Relaxed surfaces of ThNb2O7 (Cmcm)

Miller indices refer to the conventional cell with roughly a = 3.8 Å, b = 21.4 Å, c = 6.5 Å. A slab's termination, or an adsorbate's site, needn't be the most stable one. Unless it was free, the lattice is the bulk crystal's, which may come from another functional.

A (010) slab (4 Nb, 14 O and 2 Th atoms), relaxed in r2SCAN:
20
Lattice="3.8453 0 0 0 6.5049 0 0 0 26.1736" pbc="T T F"
O 0 1.626 7.822
Nb 0 1.626 9.528
O 0 3.602 9.768
O 0 6.155 9.768
Th 1.923 4.879 10.078
O 1.923 1.626 10.219
O 1.923 3.667 12.009
O 1.923 6.09 12.009
O 0 1.626 12.174
Nb 1.923 1.626 12.55
Nb 1.923 4.879 13.624
O 0 4.879 13.999
O 1.923 0.415 14.165
O 1.923 2.838 14.165
O 1.923 4.879 15.955
Th 1.923 1.626 16.096
O 0 0.35 16.406
O 0 2.903 16.406
Nb 0 4.879 16.645
O 0 4.879 18.352

A (001) slab (8 Nb, 28 O and 4 Th atoms), relaxed in r2SCAN:
40
Lattice="3.8453 0 0 -1.9226 10.753 0 0 0 28.0176" pbc="T T F"
O 1.923 3.126 7.659
O 0 0.647 7.868
Th 0 3.016 8.648
O 0 5.681 8.673
O 1.923 7.922 8.873
O 0 9.618 9.064
Nb 0 7.375 9.199
Nb 1.923 10.257 9.23
O 0 1.062 10.341
O 1.923 3.285 10.319
O 0 7.279 11.019
O 1.923 9.583 11.282
Nb 1.923 3.449 12.165
O 1.923 0.952 12.332
O 1.923 5.246 12.303
Nb 0 0.473 12.392
O 0 2.884 12.384
Th 1.923 7.595 12.6
O 1.923 9.667 13.675
O 0 7.454 13.754
O 0 1.086 14.343
O 1.923 3.299 14.263
Th 0 3.158 15.417
O 1.923 7.869 15.634
Nb 1.923 10.28 15.626
O 0 5.507 15.715
O 0 9.801 15.685
Nb 0 7.304 15.853
O 0 1.17 16.735
O 1.923 3.474 16.999
O 0 7.468 17.698
O 1.923 9.691 17.677
Nb 0 0.496 18.788
Nb 1.923 3.378 18.818
O 1.923 1.135 18.954
O 0 2.831 19.145
O 1.923 5.072 19.345
Th 1.923 7.737 19.37
O 1.923 10.106 20.15
O 0 7.627 20.359

A (111) slab (16 Nb, 56 O and 8 Th atoms), relaxed in r2SCAN:
80
Lattice="7.5564 0 0 0.9784 10.8797 0 0 0 28.0205" pbc="T T F"
O 2.994 0.957 7.445
O 5.589 3.462 7.792
O 4.308 8.591 7.907
O 1.715 7.732 8.51
Nb 4.54 10.487 8.504
Th 3.565 3.129 8.716
O 7.069 1.477 8.808
O 3.604 5.604 8.75
O 7.227 5.551 8.795
O 6.44 9.938 8.785
Nb 7.065 3.734 8.909
Nb 3.432 7.375 9.141
O 1.38 3.297 9.327
O 4.423 1.134 9.515
Th 7.264 7.808 9.451
O 3.302 10.133 9.874
Nb 6.288 0.487 10.051
O 5.092 7.592 10.3
O 8.264 9.705 10.469
O 6.33 3.468 10.581
O 3.577 3.285 11.002
O 2.563 7.609 11.086
O 0.298 1.005 11.299
Nb 2.395 10.284 11.61
O 7.337 7.303 11.681
O 5.262 0.914 11.853
Th 1.376 2.94 11.973
O 2.489 0.918 12.335
Nb 5.13 3.378 12.255
O 1.487 5.212 12.366
O 4.118 9.567 12.453
O 5.019 5.125 12.6
Nb 1.515 7.003 12.574
Th 5.138 7.475 12.639
O 1.451 9.434 13.049
O 6.827 2.974 13.082
Nb 4.261 0.178 13.265
O 6.292 9.364 13.493
O 4.177 2.517 13.693
O 3.053 7.114 13.749
O 1.569 2.759 14.271
O 8.001 7.355 14.327
O 5.885 0.509 14.528
Nb 7.916 9.695 14.756
O 5.35 6.898 14.938
O 3.17 0.439 14.972
Th 7.04 2.398 15.382
Nb 3.106 2.87 15.446
O 7.158 4.748 15.42
O 0.503 0.305 15.567
O 3.134 4.661 15.655
O 2.132 8.954 15.685
Nb 7.047 6.494 15.765
Th 3.245 6.933 16.047
O 6.916 8.959 16.167
O 4.841 2.57 16.339
Nb 3.205 10.469 16.41
O 4.323 8.868 16.721
O 2.058 2.264 16.935
O 1.044 6.588 17.019
O 5.847 6.405 17.439
O 3.913 0.167 17.552
O 7.085 2.28 17.72
Nb 5.89 9.386 17.969
O 2.297 10.619 18.147
O 7.755 8.738 18.505
Th 4.914 2.064 18.569
O 3.241 6.575 18.694
Nb 1.189 2.497 18.879
Nb 5.113 6.138 19.111
O 4.951 4.322 19.226
O 5.108 8.395 19.213
O 6.716 10.814 19.236
O 1.017 4.268 19.27
Th 1.056 6.743 19.304
O 2.906 2.14 19.51
Nb 1.06 10.265 19.516
O 0.313 1.281 20.114
O 6.589 6.411 20.229
O 1.628 8.916 20.575
